Relaxed crystal structures

Hg2CdTe2Se (Cmc21), relaxed in HSE06+D3:
{"group": "Cmc2_1", "cell": {"a": 13.375, "b": 7.71, "c": 7.339}, "sites": [["Hg", "8b", 0.1618, 0.1735, 0], ["Cd", "4a", 0, 0.351, 0.4746], ["Te", "8b", 0.1629, 0.1698, 0.6195], ["Se", "4a", 0, 0.3373, 0.1175]]}

Mg4Te3Se (P-4m2), relaxed in HSE06+D3:
{"group": "P-4m2", "cell": {"a": 4.418, "c": 12.357}, "sites": [["Mg", "2g", 0, 0.5, 0.1313], ["Mg", "2g", 0, 0.5, 0.6073], ["Te", "1a", 0, 0, 0], ["Te", "2f", 0.5, 0.5, 0.2623], ["Se", "1d", 0, 0, 0.5]]}

Mg2TeSe (R3m), relaxed in HSE06+D3:
{"group": "R3m", "cell": {"a": 4.312, "c": 21.194}, "sites": [["Mg", "3a", 0, 0, 0], ["Mg", "3a", 0, 0, 0.4871], ["Te", "3a", 0, 0, 0.6167], ["Se", "3a", 0, 0, 0.1197]]}

Mg2TeSe (I-42d), relaxed in HSE06+D3:
{"group": "I-42d", "cell": {"a": 6.11, "c": 12.166}, "sites": [["Mg", "8d", 0.2771, 0.25, 0.125], ["Te", "4a", 0, 0, 0], ["Se", "4b", 0, 0, 0.5]]}

Cd2TeSe (P-4m2), relaxed in HSE06+D3:
{"group": "P-4m2", "cell": {"a": 4.426, "c": 6.229}, "sites": [["Cd", "2g", 0, 0.5, 0.2679], ["Te", "1a", 0, 0, 0], ["Se", "1c", 0.5, 0.5, 0.5]]}

AgInTeSe (I212121), relaxed in HSE06+D3:
{"group": "I2_12_12_1", "cell": {"a": 6.178, "b": 6.323, "c": 12.091}, "sites": [["Ag", "4c", 0, 0.25, 0.1097], ["In", "4c", 0, 0.25, 0.6205], ["Te", "4a", 0.7608, 0, 0.25], ["Se", "4b", 0.25, 0.9859, 0]]}

Zn2TeSe (R3m), relaxed in HSE06+D3:
{"group": "R3m", "cell": {"a": 4.126, "c": 20.209}, "sites": [["Zn", "3a", 0, 0, 0], ["Zn", "3a", 0, 0, 0.4891], ["Te", "3a", 0, 0, 0.6185], ["Se", "3a", 0, 0, 0.1201]]}

AgGaTeSe (I212121), relaxed in HSE06+D3:
{"group": "I2_12_12_1", "cell": {"a": 6.007, "b": 6.232, "c": 11.322}, "sites": [["Ag", "4c", 0, 0.25, 0.109], ["Ga", "4c", 0, 0.25, 0.6191], ["Te", "4a", 0.7374, 0, 0.25], ["Se", "4b", 0.25, 0.9625, 0]]}

Cu3TaTe2Se2 (Cmm2), relaxed in HSE06+D3:
{"group": "Cmm2", "cell": {"a": 7.991, "b": 8.15, "c": 5.67}, "sites": [["Cu", "2a", 0, 0, 0], ["Cu", "4c", 0.25, 0.25, 0.4878], ["Ta", "2a", 0, 0, 0.4957], ["Te", "4d", 0.2707, 0, 0.7624], ["Se", "4e", 0, 0.2434, 0.2471]]}
